Relaxed structures from a DFT study of these cases:
- a layer of atomic N on the Si-terminated tetragonal MoSi2(112) surface; 4.8 N atoms/nm²
- subsurface interstitial N under the Si-terminated tetragonal MoSi2(112) surface
- inward diffusion of N at the Si-terminated tetragonal MoSi2(112) surface
- outward diffusion of N at the Si-terminated tetragonal MoSi2(112) surface
- the transition state for diffusion of N into the Si-terminated tetragonal MoSi2(112) surface

They can include metastable forms, forms that only their symmetry keeps from distorting, and reference structures, such as a clean host or a free molecule. Many lattices were held, and may come from another functional. Learned potentials proposed many of the starting structures, and made any amorphous part.

A slab (20 Mo, 4 N and 48 Si atoms), relaxed in rev-vdW-DF2 with the first 20 atoms held:
72
Lattice="9.0932 0 0 -4.5466 9.0856 0 0 0 24" pbc="T T F"
Si 2.273 3.452 5.5
Si 6.82 3.452 5.5
Si -2.273 7.995 5.5
Si 2.273 7.995 5.5
Si 0 2.289 6.172
Si 4.546 2.289 6.172
Si 0 6.832 6.172
Si 4.546 6.832 6.172
Mo 2.273 1.168 6.82
Mo 6.82 1.168 6.82
Mo -2.273 5.711 6.82
Mo 2.273 5.711 6.82
Si 0 0.047 7.468
Si 4.546 0.047 7.468
Si 0 4.59 7.468
Si 4.546 4.59 7.468
Si 2.273 3.426 8.141
Si 6.82 3.426 8.141
Si -2.273 7.969 8.141
Si 2.273 7.969 8.141
Mo 0 2.292 8.804
Mo 4.546 2.292 8.804
Mo 0 6.835 8.804
Mo 4.546 6.835 8.804
Si 2.272 1.161 9.4
Si 6.819 1.161 9.4
Si -2.274 5.704 9.4
Si 2.272 5.704 9.4
Si -0.001 0 10.1
Si 4.546 0 10.1
Si -0.001 4.543 10.1
Si 4.546 4.543 10.1
Mo 2.272 3.423 10.763
Mo 6.818 3.423 10.763
Mo -2.275 7.966 10.763
Mo 2.272 7.966 10.763
Si -0.004 2.298 11.42
Si 4.543 2.298 11.42
Si -0.004 6.84 11.42
Si 4.543 6.84 11.42
Si 2.262 1.139 12.061
Si 6.808 1.139 12.061
Si -2.285 5.682 12.061
Si 2.262 5.682 12.061
Mo -0.005 0.015 12.74
Mo 4.542 0.015 12.74
Mo -0.005 4.557 12.74
Mo 4.542 4.557 12.74
Si 2.268 3.394 13.348
Si 6.815 3.394 13.348
Si -2.278 7.937 13.348
Si 2.268 7.937 13.348
Si 0.003 2.232 14.086
Si 4.549 2.232 14.086
Si 0.003 6.775 14.086
Si 4.549 6.775 14.086
Mo 2.278 1.116 14.637
Mo 6.824 1.116 14.637
Mo -2.269 5.659 14.637
Mo 2.278 5.659 14.637
Si 0.164 4.506 15.362
Si 4.711 4.505 15.362
Si -4.383 9.048 15.362
Si 0.164 9.049 15.362
Si 2.192 3.3 15.938
Si 6.738 3.299 15.938
Si -2.355 7.842 15.938
Si 2.192 7.842 15.938
N 3.291 0.037 16.307
N 7.838 0.037 16.307
N -1.255 4.58 16.307
N 3.292 4.58 16.307

A slab (20 Mo, 4 N and 48 Si atoms), relaxed in rev-vdW-DF2 with the first 20 atoms held:
72
Lattice="9.0932 0 0 -4.5466 9.0856 0 0 0 24" pbc="T T F"
Si 2.273 3.452 5.5
Si 6.82 3.452 5.5
Si -2.273 7.995 5.5
Si 2.273 7.995 5.5
Si 0 2.289 6.172
Si 4.546 2.289 6.172
Si 0 6.832 6.172
Si 4.546 6.832 6.172
Mo 2.273 1.168 6.82
Mo 6.82 1.168 6.82
Mo -2.273 5.711 6.82
Mo 2.273 5.711 6.82
Si 0 0.047 7.468
Si 4.546 0.047 7.468
Si 0 4.59 7.468
Si 4.546 4.59 7.468
Si 2.273 3.426 8.141
Si 6.82 3.426 8.141
Si -2.273 7.969 8.141
Si 2.273 7.969 8.141
Mo 0.003 2.293 8.807
Mo 4.549 2.293 8.807
Mo -0.001 6.836 8.807
Mo 4.545 6.836 8.807
Si 2.273 1.16 9.399
Si 6.819 1.16 9.399
Si -2.274 5.703 9.399
Si 2.273 5.703 9.399
Si 4.546 0 10.1
Si 9.092 0 10.1
Si 0.002 4.543 10.1
Si 4.548 4.543 10.1
Mo 2.274 3.421 10.765
Mo 6.821 3.421 10.765
Mo -2.274 7.964 10.766
Mo 2.273 7.964 10.766
Si 0.002 2.295 11.417
Si 4.548 2.294 11.417
Si -0.003 6.837 11.416
Si 4.543 6.837 11.416
Si 2.271 1.139 12.063
Si 6.817 1.139 12.063
Si -2.27 5.681 12.063
Si 2.276 5.681 12.063
Mo 0.001 4.556 12.75
Mo 4.547 4.556 12.75
Mo -0.003 0.013 12.751
Mo 4.544 0.013 12.751
Si 2.273 3.391 13.337
Si 6.819 3.391 13.337
Si -2.273 7.933 13.337
Si 2.273 7.933 13.337
Si 0.024 2.235 14.092
Si 4.571 2.235 14.092
Si -0.024 6.778 14.091
Si 4.523 6.778 14.091
Mo 2.271 1.114 14.637
Mo 6.817 1.114 14.637
Mo -2.27 5.656 14.636
Mo 2.277 5.656 14.636
Si -0.173 4.509 15.357
Si 4.374 4.509 15.357
Si -4.374 9.052 15.357
Si 0.172 9.052 15.357
Si 2.35 3.293 15.926
Si 6.897 3.293 15.926
Si -2.351 7.836 15.928
Si 2.196 7.836 15.928
N 3.293 0.032 16.293
N 7.84 0.032 16.293
N 1.252 4.573 16.294
N 5.799 4.573 16.294

A slab (20 Mo, 4 N and 48 Si atoms), relaxed in rev-vdW-DF2 with the first 20 atoms held:
72
Lattice="9.0932 0 0 -4.5466 9.0856 0 0 0 24" pbc="T T F"
Si 2.273 3.452 5.5
Si 6.82 3.452 5.5
Si -2.273 7.995 5.5
Si 2.273 7.995 5.5
Si 0 2.289 6.172
Si 4.546 2.289 6.172
Si 0 6.832 6.172
Si 4.546 6.832 6.172
Mo 2.273 1.168 6.82
Mo 6.82 1.168 6.82
Mo -2.273 5.711 6.82
Mo 2.273 5.711 6.82
Si 0 0.047 7.468
Si 4.546 0.047 7.468
Si 0 4.59 7.468
Si 4.546 4.59 7.468
Si 2.273 3.426 8.141
Si 6.82 3.426 8.141
Si -2.273 7.969 8.141
Si 2.273 7.969 8.141
Mo 0.001 2.294 8.8
Mo 4.55 2.294 8.806
Mo 0 6.837 8.798
Mo 4.544 6.834 8.804
Si 2.275 1.163 9.399
Si 6.818 1.16 9.398
Si -2.274 5.702 9.397
Si 2.273 5.702 9.403
Si 4.545 0.009 10.099
Si 4.547 4.543 10.108
Si 0.001 4.556 10.119
Si 4.545 9.079 10.091
Mo 2.278 3.421 10.766
Mo 6.816 3.424 10.766
Mo -2.277 7.969 10.757
Mo 2.274 7.968 10.772
Si 0.004 2.293 11.371
Si 4.549 2.308 11.435
Si -0.003 6.846 11.384
Si 4.538 6.825 11.412
Si 2.277 1.147 12.066
Si 6.804 1.145 12.052
Si -2.271 5.687 12.059
Si 2.263 5.677 12.101
Mo 4.548 0.035 12.745
Mo -0.006 4.57 12.708
Mo 4.547 9.077 12.736
Mo 4.545 4.562 12.764
Si -2.292 7.969 13.335
Si 2.282 3.41 13.359
Si 6.832 3.42 13.366
Si 2.275 7.937 13.366
Si -0.03 2.208 13.916
Si -0.018 6.834 13.922
Si 4.498 6.759 14.097
Si 4.561 2.263 14.164
Mo 6.845 1.132 14.613
Mo 2.231 1.13 14.663
Mo 2.226 5.614 14.704
Mo -2.279 5.7 14.664
Si -4.405 9.077 15.326
Si 4.753 0.026 15.378
Si 4.469 4.55 15.444
Si -0.058 5.13 15.623
Si 1.444 3.189 15.885
Si 2.172 7.812 15.942
Si -2.299 7.857 15.913
Si 7.187 3.172 16.035
N 3.315 0.048 16.301
N 6.004 4.436 16.261
N 3.314 9.053 16.323
N -0.22 3.622 16.525

A slab (20 Mo, 4 N and 48 Si atoms), relaxed in rev-vdW-DF2 with the first 20 atoms held:
72
Lattice="9.0932 0 0 -4.5466 9.0856 0 0 0 24" pbc="T T F"
Si 2.273 3.452 5.5
Si 6.82 3.452 5.5
Si -2.273 7.995 5.5
Si 2.273 7.995 5.5
Si 0 2.289 6.172
Si 4.546 2.289 6.172
Si 0 6.832 6.172
Si 4.546 6.832 6.172
Mo 2.273 1.168 6.82
Mo 6.82 1.168 6.82
Mo -2.273 5.711 6.82
Mo 2.273 5.711 6.82
Si 0 0.047 7.468
Si 4.546 0.047 7.468
Si 0 4.59 7.468
Si 4.546 4.59 7.468
Si 2.273 3.426 8.141
Si 6.82 3.426 8.141
Si -2.273 7.969 8.141
Si 2.273 7.969 8.141
Mo 0.001 2.294 8.81
Mo 4.547 2.294 8.808
Mo -0.001 6.837 8.805
Mo 4.546 6.833 8.814
Si 2.275 1.161 9.398
Si 6.817 1.162 9.398
Si -2.273 5.704 9.4
Si 2.271 5.704 9.4
Si 4.545 0.004 10.1
Si 0.001 4.548 10.095
Si 4.546 4.54 10.104
Si 4.545 9.082 10.095
Mo 2.28 3.426 10.769
Mo 6.813 3.425 10.767
Mo -2.276 7.964 10.768
Mo 2.273 7.966 10.765
Si 0 2.295 11.403
Si 4.547 2.305 11.429
Si -0.003 6.847 11.412
Si 4.539 6.831 11.427
Si 2.268 1.142 12.058
Si 6.809 1.137 12.058
Si -2.283 5.683 12.07
Si 2.271 5.683 12.071
Mo 4.544 0.031 12.746
Mo 9.091 0.002 12.739
Mo -0.008 4.554 12.726
Mo 4.546 4.559 12.817
Si 2.263 3.401 13.349
Si 6.823 3.395 13.331
Si -2.274 7.945 13.34
Si 2.26 7.938 13.34
Si 0.019 2.232 14.016
Si -0.01 6.786 14.044
Si 4.562 2.246 14.123
Si 4.521 6.777 14.134
Mo 2.261 1.123 14.631
Mo 6.848 1.122 14.634
Mo -2.227 5.667 14.649
Mo 2.208 5.671 14.639
Si -4.377 9.049 15.336
Si 4.731 0.043 15.353
Si -0.004 4.592 15.362
Si 4.518 4.52 15.452
Si 1.984 3.291 15.931
Si 7.105 3.285 15.908
Si -2.29 7.849 15.905
Si 2.198 7.854 15.923
N 3.324 0.043 16.315
N 7.866 0.02 16.318
N 5.979 4.506 16.305
N 3.093 4.519 16.366

A slab (20 Mo, 4 N and 48 Si atoms), relaxed in rev-vdW-DF2 with the first 20 atoms held:
72
Lattice="9.0932 0 0 -4.5466 9.0856 0 0 0 24" pbc="T T F"
Si 2.273 3.452 5.5
Si 6.82 3.452 5.5
Si -2.273 7.995 5.5
Si 2.273 7.995 5.5
Si 0 2.289 6.172
Si 4.546 2.289 6.172
Si 0 6.832 6.172
Si 4.546 6.832 6.172
Mo 2.273 1.168 6.82
Mo 6.82 1.168 6.82
Mo -2.273 5.711 6.82
Mo 2.273 5.711 6.82
Si 0 0.047 7.468
Si 4.546 0.047 7.468
Si 0 4.59 7.468
Si 4.546 4.59 7.468
Si 2.273 3.426 8.141
Si 6.82 3.426 8.141
Si -2.273 7.969 8.141
Si 2.273 7.969 8.141
Mo 0.001 2.292 8.803
Mo 4.548 2.294 8.799
Mo -0.001 6.837 8.796
Mo 4.546 6.834 8.804
Si 2.273 1.162 9.4
Si 6.819 1.162 9.405
Si -2.273 5.704 9.398
Si 2.272 5.705 9.401
Si 0 0.001 10.099
Si 4.547 0.001 10.098
Si -0.002 4.549 10.098
Si 4.546 4.547 10.111
Mo 2.271 3.419 10.758
Mo 6.821 3.418 10.763
Mo -2.273 7.97 10.754
Mo 2.272 7.971 10.756
Si 0.009 2.298 11.422
Si 4.542 2.294 11.402
Si 4.537 6.849 11.424
Si -0.001 6.851 11.413
Si 2.275 1.139 12.064
Si 6.826 1.141 12.072
Si -2.295 5.688 12.063
Si 2.273 5.686 12.077
Mo 4.565 0.018 12.748
Mo 4.538 4.542 12.732
Mo -0.003 4.571 12.721
Mo -0.003 0.017 12.754
Si 2.252 3.415 13.338
Si 6.834 3.388 13.332
Si -2.281 7.944 13.331
Si 2.274 7.935 13.344
Si 4.638 2.24 14.114
Si -0.057 6.744 14.069
Si 4.52 6.755 14.072
Si 0.079 2.298 14.158
Mo 2.342 1.1 14.639
Mo -2.299 5.633 14.628
Mo 2.217 5.688 14.641
Mo 6.875 1.094 14.658
Si 0.25 8.967 15.315
Si -4.307 9.079 15.322
Si 4.143 4.383 15.446
Si 0.012 4.537 15.358
N 3.756 2.582 15.704
Si 6.939 3.326 15.901
Si -2.309 7.771 15.907
Si 2.335 7.793 15.934
N 5.723 4.533 16.13
N 7.941 0.013 16.302
N -1.17 8.994 16.252
Si 2.214 2.899 16.547

A slab (20 Mo, 4 N and 48 Si atoms), relaxed in rev-vdW-DF2 with the first 20 atoms held:
72
Lattice="9.0932 0 0 -4.5466 9.0856 0 0 0 24" pbc="T T F"
Si 2.273 3.452 5.5
Si 6.82 3.452 5.5
Si -2.273 7.995 5.5
Si 2.273 7.995 5.5
Si 0 2.289 6.172
Si 4.546 2.289 6.172
Si 0 6.832 6.172
Si 4.546 6.832 6.172
Mo 2.273 1.168 6.82
Mo 6.82 1.168 6.82
Mo -2.273 5.711 6.82
Mo 2.273 5.711 6.82
Si 0 0.047 7.468
Si 4.546 0.047 7.468
Si 0 4.59 7.468
Si 4.546 4.59 7.468
Si 2.273 3.426 8.141
Si 6.82 3.426 8.141
Si -2.273 7.969 8.141
Si 2.273 7.969 8.141
Mo 0 2.295 8.813
Mo 4.549 2.292 8.812
Mo -0.002 6.836 8.812
Mo 4.546 6.835 8.803
Si 2.276 1.16 9.401
Si 6.817 1.16 9.399
Si -2.272 5.702 9.399
Si 2.27 5.702 9.395
Si -0.001 0.001 10.092
Si 4.545 0.002 10.107
Si 0.002 4.547 10.098
Si 4.546 4.544 10.091
Mo 2.286 3.428 10.769
Mo 6.805 3.427 10.775
Mo -2.275 7.961 10.77
Mo 2.276 7.965 10.764
Si 0.002 2.295 11.412
Si 4.542 2.297 11.441
Si -0.002 6.842 11.427
Si 4.544 6.825 11.388
Si 2.281 1.139 12.066
Si 6.8 1.137 12.057
Si -2.259 5.676 12.069
Si 2.25 5.68 12.054
Mo 0.004 0.021 12.725
Mo -0.001 4.543 12.74
Mo 4.545 0.007 12.755
Mo 4.545 4.574 12.782
Si 6.818 3.361 13.348
Si 2.249 7.94 13.347
Si 2.286 3.36 13.388
Si -2.259 7.937 13.356
Si 4.506 6.945 13.961
Si 0.045 2.224 14.074
Si -0.018 6.774 14.099
Si 4.557 2.242 14.203
Mo 2.244 1.102 14.626
Mo 6.848 1.107 14.613
Mo 2.307 5.636 14.582
Mo -2.306 5.622 14.672
N 4.517 5.421 14.833
Si 0.064 4.651 15.335
Si 4.734 0.007 15.41
Si -4.373 9.05 15.403
Si 7.295 3.219 15.917
Si -2.336 7.83 15.941
Si 2.15 7.816 15.944
Si 2.333 3.342 15.973
Si 4.58 4.081 15.957
N 3.284 0.032 16.316
N 7.824 0.001 16.31
N 6.169 4.342 16.536

A slab (20 Mo, 4 N and 48 Si atoms), relaxed in rev-vdW-DF2 with the first 20 atoms held:
72
Lattice="9.0932 0 0 -4.5466 9.0856 0 0 0 24" pbc="T T F"
Si 2.273 3.452 5.5
Si 6.82 3.452 5.5
Si -2.273 7.995 5.5
Si 2.273 7.995 5.5
Si 0 2.289 6.172
Si 4.546 2.289 6.172
Si 0 6.832 6.172
Si 4.546 6.832 6.172
Mo 2.273 1.168 6.82
Mo 6.82 1.168 6.82
Mo -2.273 5.711 6.82
Mo 2.273 5.711 6.82
Si 0 0.047 7.468
Si 4.546 0.047 7.468
Si 0 4.59 7.468
Si 4.546 4.59 7.468
Si 2.273 3.426 8.141
Si 6.82 3.426 8.141
Si -2.273 7.969 8.141
Si 2.273 7.969 8.141
Mo 0 2.293 8.807
Mo 4.549 2.294 8.809
Mo -0.002 6.838 8.802
Mo 4.546 6.835 8.805
Si 2.271 1.162 9.4
Si 6.82 1.161 9.402
Si -2.275 5.701 9.395
Si 2.274 5.702 9.397
Si -0.001 0.002 10.102
Si 4.547 0.006 10.098
Si 4.548 4.54 10.102
Si 0.002 4.55 10.092
Mo 2.259 3.426 10.759
Mo 6.834 3.428 10.768
Mo -2.277 7.962 10.759
Mo 2.272 7.963 10.763
Si -0.002 2.306 11.432
Si 4.549 2.299 11.425
Si 0.001 6.838 11.401
Si 4.539 6.832 11.415
Si -2.288 5.678 12.048
Si 2.265 1.134 12.054
Si 6.824 1.143 12.071
Si 2.284 5.675 12.056
Mo 4.549 0.034 12.728
Mo 4.546 4.544 12.75
Mo 0.003 4.585 12.781
Mo 4.539 9.082 12.751
Si -2.283 7.922 13.328
Si 2.265 7.935 13.348
Si 2.269 3.357 13.371
Si 6.823 3.365 13.387
Si -0.053 6.913 13.999
Si 0.054 2.229 14.131
Si 4.557 2.24 14.129
Si 4.521 6.765 14.077
Mo 2.305 1.078 14.618
Mo 6.794 1.119 14.628
Mo -2.242 5.64 14.588
Mo 2.241 5.638 14.598
N 0.026 5.378 14.907
Si 4.339 4.577 15.34
Si 0.208 9.038 15.413
Si -4.393 9.062 15.37
Si -0.004 3.945 15.918
Si -2.398 7.825 15.935
Si 2.185 7.786 15.936
Si 2.268 3.288 15.955
Si 6.82 3.237 16.08
N 3.274 0.007 16.259
N 5.774 4.6 16.273
N 3.273 9.076 16.306

A slab (20 Mo, 4 N and 48 Si atoms), relaxed in rev-vdW-DF2 with the first 20 atoms held:
72
Lattice="9.0932 0 0 -4.5466 9.0856 0 0 0 24" pbc="T T F"
Si 2.273 3.452 5.5
Si 6.82 3.452 5.5
Si -2.273 7.995 5.5
Si 2.273 7.995 5.5
Si 0 2.289 6.172
Si 4.546 2.289 6.172
Si 0 6.832 6.172
Si 4.546 6.832 6.172
Mo 2.273 1.168 6.82
Mo 6.82 1.168 6.82
Mo -2.273 5.711 6.82
Mo 2.273 5.711 6.82
Si 0 0.047 7.468
Si 4.546 0.047 7.468
Si 0 4.59 7.468
Si 4.546 4.59 7.468
Si 2.273 3.426 8.141
Si 6.82 3.426 8.141
Si -2.273 7.969 8.141
Si 2.273 7.969 8.141
Mo 0.002 2.294 8.808
Mo 4.549 2.293 8.808
Mo -0.001 6.836 8.809
Mo 4.545 6.836 8.806
Si 2.273 1.161 9.4
Si 6.819 1.161 9.398
Si -2.274 5.704 9.4
Si 2.273 5.703 9.399
Si 4.545 0 10.1
Si 9.092 0.001 10.097
Si 0.001 4.545 10.103
Si 4.548 4.543 10.099
Mo 2.273 3.422 10.768
Mo 6.82 3.423 10.766
Mo -2.275 7.966 10.766
Mo 2.273 7.965 10.766
Si 0.001 2.298 11.417
Si 4.547 2.294 11.416
Si -0.005 6.838 11.421
Si 4.543 6.839 11.414
Si 2.271 1.142 12.068
Si 6.813 1.139 12.052
Si -2.269 5.682 12.066
Si 2.271 5.684 12.066
Mo 4.54 0.012 12.748
Mo 4.547 4.557 12.748
Mo -0.001 0.015 12.752
Mo -0.003 4.559 12.758
Si 2.273 3.396 13.337
Si 6.815 3.391 13.342
Si -2.279 7.942 13.333
Si 2.274 7.932 13.34
Si 0.017 2.249 14.088
Si 4.577 2.235 14.087
Si -0.021 6.774 14.105
Si 4.515 6.781 14.079
Mo 6.811 1.113 14.615
Mo 2.286 5.651 14.634
Mo 2.276 1.119 14.654
Mo -2.294 5.671 14.655
Si 0.163 0.007 15.344
Si 4.386 4.501 15.337
Si -0.205 4.515 15.402
Si 0.192 9.033 15.351
Si 2.32 3.313 15.919
Si -2.337 7.847 15.93
Si 2.219 7.842 15.913
Si 6.931 3.254 15.968
N 3.309 0.04 16.279
N 7.857 0.032 16.315
N 5.815 4.543 16.271
N 1.244 4.603 16.298

A slab (20 Mo, 4 N and 48 Si atoms), relaxed in rev-vdW-DF2 with the first 20 atoms held:
72
Lattice="9.0932 0 0 -4.5466 9.0856 0 0 0 24" pbc="T T F"
Si 2.273 3.452 5.5
Si 6.82 3.452 5.5
Si -2.273 7.995 5.5
Si 2.273 7.995 5.5
Si 0 2.289 6.172
Si 4.546 2.289 6.172
Si 0 6.832 6.172
Si 4.546 6.832 6.172
Mo 2.273 1.168 6.82
Mo 6.82 1.168 6.82
Mo -2.273 5.711 6.82
Mo 2.273 5.711 6.82
Si 0 0.047 7.468
Si 4.546 0.047 7.468
Si 0 4.59 7.468
Si 4.546 4.59 7.468
Si 2.273 3.426 8.141
Si 6.82 3.426 8.141
Si -2.273 7.969 8.141
Si 2.273 7.969 8.141
Mo 0.005 2.292 8.84
Mo 4.567 2.3 8.849
Mo -0.001 6.831 8.795
Mo 4.528 6.837 8.814
Si -2.335 5.737 9.318
Si 2.277 1.157 9.415
Si 6.831 1.153 9.427
Si 2.292 5.702 9.411
Si 0.091 4.544 9.969
Si 4.55 4.528 10.136
Si -0.008 9.083 10.102
Si 4.538 9.071 10.118
Mo 2.27 3.402 10.789
Mo 6.862 3.386 10.831
Mo 2.276 7.935 10.793
Mo -2.303 7.952 10.772
N -0.852 5.057 11.433
Si 4.501 6.812 11.428
Si -0.004 6.873 11.4
Si 0.058 2.21 11.469
Si 4.59 2.258 11.476
Si 2.305 1.082 12.101
Si 6.838 1.09 12.119
Si 2.254 5.63 12.133
Si -2.398 5.746 12.099
Mo 4.58 4.503 12.781
Mo 4.569 9.029 12.783
Mo 0.024 9.054 12.781
Mo 0.12 4.359 13.027
Si 2.372 3.294 13.355
Si -2.24 7.902 13.378
Si 2.294 7.887 13.406
Si 6.811 3.314 13.453
Si 0.013 6.719 14.132
Si 4.543 6.728 14.131
Si 0.045 2.118 14.189
Si 4.596 2.159 14.225
Mo 2.314 1.04 14.7
Mo 6.853 1.055 14.698
Mo -2.242 5.591 14.667
Mo 2.314 5.584 14.683
Si 4.374 4.466 15.412
Si 0.236 8.938 15.446
Si -4.377 8.97 15.416
Si -0.043 4.606 15.625
Si 1.922 3.286 15.804
Si 6.995 3.26 16.016
Si 2.195 7.708 16.024
Si -2.339 7.751 15.983
N 5.814 4.49 16.331
N -1.239 9.035 16.312
N 3.292 9.01 16.359

A slab (20 Mo, 4 N and 48 Si atoms), relaxed in rev-vdW-DF2 with the first 20 atoms held:
72
Lattice="9.0932 0 0 -4.5466 9.0856 0 0 0 24" pbc="T T F"
Si 2.273 3.452 5.5
Si 6.82 3.452 5.5
Si -2.273 7.995 5.5
Si 2.273 7.995 5.5
Si 0 2.289 6.172
Si 4.546 2.289 6.172
Si 0 6.832 6.172
Si 4.546 6.832 6.172
Mo 2.273 1.168 6.82
Mo 6.82 1.168 6.82
Mo -2.273 5.711 6.82
Mo 2.273 5.711 6.82
Si 0 0.047 7.468
Si 4.546 0.047 7.468
Si 0 4.59 7.468
Si 4.546 4.59 7.468
Si 2.273 3.426 8.141
Si 6.82 3.426 8.141
Si -2.273 7.969 8.141
Si 2.273 7.969 8.141
Mo 0.001 2.286 8.789
Mo 4.53 2.295 8.814
Mo 0.018 6.842 8.848
Mo 4.549 6.835 8.84
Si 6.758 1.195 9.319
Si 2.293 1.156 9.413
Si -2.27 5.699 9.414
Si 2.286 5.697 9.429
Si -4.464 9.081 9.973
Si -0.007 4.543 10.095
Si 4.539 4.53 10.119
Si 0.005 9.073 10.141
Mo 2.274 3.387 10.78
Mo 6.788 3.418 10.769
Mo -2.27 7.944 10.798
Mo 2.313 7.931 10.837
N 8.228 0.548 11.434
Si -0.007 2.322 11.379
Si 4.507 2.271 11.438
Si 0.041 6.811 11.473
Si 4.601 6.757 11.472
Si 2.264 1.077 12.132
Si 6.679 1.209 12.122
Si -2.234 5.633 12.099
Si 2.302 5.627 12.124
Mo 0.028 4.484 12.771
Mo 4.574 4.492 12.78
Mo 0.035 9.056 12.79
Mo -4.428 8.888 13.002
Si 2.31 3.322 13.377
Si 6.851 3.355 13.377
Si -2.197 7.844 13.417
Si 2.276 7.858 13.468
Si 0.074 2.166 14.162
Si 4.594 2.183 14.216
Si 0.018 6.705 14.158
Si 4.584 6.671 14.199
Mo 2.322 1.049 14.73
Mo 6.873 1.057 14.686
Mo -2.212 5.568 14.687
Mo 2.303 5.572 14.681
Si 4.39 4.432 15.41
Si 0.023 4.479 15.404
Si 0.239 8.974 15.437
Si -4.346 9.003 15.557
Si 6.98 3.245 15.936
Si 2.072 3.284 15.907
Si 2.195 7.725 16.041
Si -2.34 7.752 16.098
N 5.839 4.48 16.335
N -1.214 9.043 16.328
N 3.274 9.026 16.419

A slab (20 Mo, 4 N and 48 Si atoms), relaxed in rev-vdW-DF2 with the first 20 atoms held:
72
Lattice="9.0932 0 0 -4.5466 9.0856 0 0 0 24" pbc="T T F"
Si 2.273 3.452 5.5
Si 6.82 3.452 5.5
Si -2.273 7.995 5.5
Si 2.273 7.995 5.5
Si 0 2.289 6.172
Si 4.546 2.289 6.172
Si 0 6.832 6.172
Si 4.546 6.832 6.172
Mo 2.273 1.168 6.82
Mo 6.82 1.168 6.82
Mo -2.273 5.711 6.82
Mo 2.273 5.711 6.82
Si 0 0.047 7.468
Si 4.546 0.047 7.468
Si 0 4.59 7.468
Si 4.546 4.59 7.468
Si 2.273 3.426 8.141
Si 6.82 3.426 8.141
Si -2.273 7.969 8.141
Si 2.273 7.969 8.141
Mo 0.007 2.307 8.813
Mo 4.543 2.309 8.815
Mo -0.018 6.838 8.813
Mo 4.564 6.835 8.811
Si 2.274 1.166 9.411
Si 6.819 1.155 9.422
Si -2.272 5.703 9.408
Si 2.273 5.657 9.39
Si 0.01 0.024 10.094
Si 4.536 0.029 10.103
Si -0.002 4.554 10.122
Si 4.549 4.551 10.125
Mo 2.278 7.863 10.603
Mo 2.267 3.43 10.781
Mo 6.823 3.416 10.812
Mo -2.273 7.988 10.791
Si -0.002 2.295 11.435
Si 4.541 2.306 11.447
Si 0.001 6.842 11.439
Si 4.548 6.827 11.43
Si 2.271 1.162 12.097
Si -2.268 5.724 12.085
Si 2.278 5.713 12.088
Si 6.798 1.446 12.365
N 2.262 8.766 12.363
Mo -0.023 0.044 12.801
Mo 4.561 0.072 12.821
Mo -0.02 4.585 12.789
Mo 4.564 4.581 12.779
Si 2.279 3.437 13.344
Si -2.266 8.006 13.389
Si 6.82 3.546 13.504
Si 2.286 8.014 13.934
Si -0.013 6.837 14.08
Si 4.537 6.819 14.086
Si 0.031 2.336 14.186
Si 4.535 2.349 14.273
Mo 2.245 1.167 14.653
Mo 2.272 5.731 14.659
Mo -2.261 5.755 14.675
Mo 6.825 1.291 14.909
Si 4.334 4.584 15.437
Si 0.007 4.679 15.416
Si 0.134 0.052 15.477
Si 4.749 0.129 15.584
Si 2.077 3.426 15.861
Si -2.407 7.908 15.983
Si 6.942 3.513 16.077
N 3.231 0.105 16.335
N 5.771 4.749 16.363
Si 2.142 7.946 16.409
N 7.877 0.151 16.522

A slab (20 Mo, 4 N and 48 Si atoms), relaxed in rev-vdW-DF2 with the first 20 atoms held:
72
Lattice="9.0932 0 0 -4.5466 9.0856 0 0 0 24" pbc="T T F"
Si 2.273 3.452 5.5
Si 6.82 3.452 5.5
Si -2.273 7.995 5.5
Si 2.273 7.995 5.5
Si 0 2.289 6.172
Si 4.546 2.289 6.172
Si 0 6.832 6.172
Si 4.546 6.832 6.172
Mo 2.273 1.168 6.82
Mo 6.82 1.168 6.82
Mo -2.273 5.711 6.82
Mo 2.273 5.711 6.82
Si 0 0.047 7.468
Si 4.546 0.047 7.468
Si 0 4.59 7.468
Si 4.546 4.59 7.468
Si 2.273 3.426 8.141
Si 6.82 3.426 8.141
Si -2.273 7.969 8.141
Si 2.273 7.969 8.141
Mo -0.002 2.29 8.811
Mo 4.551 2.29 8.809
Mo -0.001 6.841 8.808
Mo 4.546 6.839 8.806
Si 2.271 1.159 9.398
Si 6.82 1.157 9.405
Si -2.276 5.703 9.397
Si 2.276 5.706 9.395
Si -0.003 0.004 10.108
Si 4.545 0.006 10.104
Si -0.001 4.546 10.089
Si 4.551 4.544 10.093
Mo 2.276 3.426 10.741
Mo 6.818 3.423 10.763
Mo -2.285 7.969 10.772
Mo 2.279 7.969 10.778
Si -0.001 2.289 11.431
Si 4.556 2.294 11.426
Si 4.545 6.834 11.436
Si -0.003 6.853 11.407
Si 2.266 1.141 12.043
Si 2.276 5.674 12.045
Si 6.821 1.145 12.081
Si -2.275 5.676 12.058
Mo 4.559 4.54 12.738
Mo -0.001 4.559 12.708
Mo 4.549 0.025 12.763
Mo 4.526 9.076 12.782
Si 2.344 3.386 13.303
Si 6.844 3.365 13.349
Si -2.275 7.914 13.367
Si 2.24 7.902 13.352
Si -0.04 6.803 14.034
Si 4.523 6.76 14.113
Si 4.559 2.231 14.162
Si 0.257 2.706 14.297
Mo 2.268 1.119 14.594
Mo -2.247 5.632 14.633
Mo 2.241 5.621 14.599
N -0.02 1.053 14.678
Mo 6.826 1.071 14.686
Si 4.31 4.523 15.337
Si 0.152 9.075 15.404
Si 0.001 4.717 15.491
Si 4.595 8.71 15.703
Si 6.81 3.312 15.896
Si 1.949 7.633 15.988
Si -2.367 7.795 16.003
Si 2.039 3.385 16.077
N 3.205 0.089 16.246
N 5.709 4.556 16.326
N 3.061 8.864 16.41
